Relaxed crystal structures

La3Bi3O11 (Pn-3), relaxed in r2SCAN:
{"group": "Pn-3", "origin": 2, "cell": {"a": 10.058}, "sites": [["La", "4b", 0, 0, 0], ["La", "8e", 0.3781, 0.3781, 0.3781], ["Bi", "12g", 0.0841, 0.75, 0.25], ["O", "8e", 0.147, 0.147, 0.147], ["O", "12f", 0.6145, 0.25, 0.25], ["O", "24h", 0.0333, 0.0651, 0.7525]]}

LaMg2Bi2 (P-3m1), relaxed in PBEsol:
{"group": "P-3m1", "cell": {"a": 4.796, "c": 7.565}, "sites": [["La", "1a", 0, 0, 0], ["Mg", "2d", "1/3", "2/3", 0.3603], ["Bi", "2d", "1/3", "2/3", 0.752]]}

LaGaBi2 (P6/mmm), relaxed in r2SCAN:
{"group": "P6/mmm", "cell": {"a": 13.704, "c": 4.386}, "sites": [["La", "6l", 0.2258, 0.4516, 0], ["Ga", "6j", 0.181, 0, 0], ["Bi", "1b", 0, 0, 0.5], ["Bi", "2d", "1/3", "2/3", 0.5], ["Bi", "3f", 0.5, 0, 0], ["Bi", "6k", 0.3244, 0, 0.5]]}

La5Sn2Bi2 (Cmce), relaxed in r2SCAN:
{"group": "Cmce", "cell": {"a": 16.455, "b": 8.654, "c": 8.704}, "sites": [["La", "4a", 0, 0, 0], ["La", "16g", 0.1338, 0.1711, 0.3322], ["Sn", "8f", 0, 0.1301, 0.6302], ["Bi", "8d", 0.2044, 0, 0]]}

BaLaBi (I4/mmm), relaxed in r2SCAN:
{"group": "I4/mmm", "cell": {"a": 5.018, "c": 19.223}, "sites": [["Ba", "4e", 0, 0, 0.1767], ["La", "4c", 0, 0.5, 0], ["Bi", "4e", 0, 0, 0.372]]}

La4Ge2Bi (I-42d), relaxed in r2SCAN:
{"group": "I-42d", "cell": {"a": 9.619, "c": 9.484}, "sites": [["La", "16e", 0.0669, 0.1738, 0.3195], ["Ge", "8d", 0.3684, 0.25, 0.125], ["Bi", "4a", 0, 0, 0]]}

La5Sn2Bi2 (Cmce), relaxed in PBEsol:
{"group": "Cmce", "cell": {"a": 16.171, "b": 8.51, "c": 8.562}, "sites": [["La", "4a", 0, 0, 0], ["La", "16g", 0.1351, 0.1741, 0.3288], ["Sn", "8f", 0, 0.1262, 0.6268], ["Bi", "8d", 0.2054, 0, 0]]}
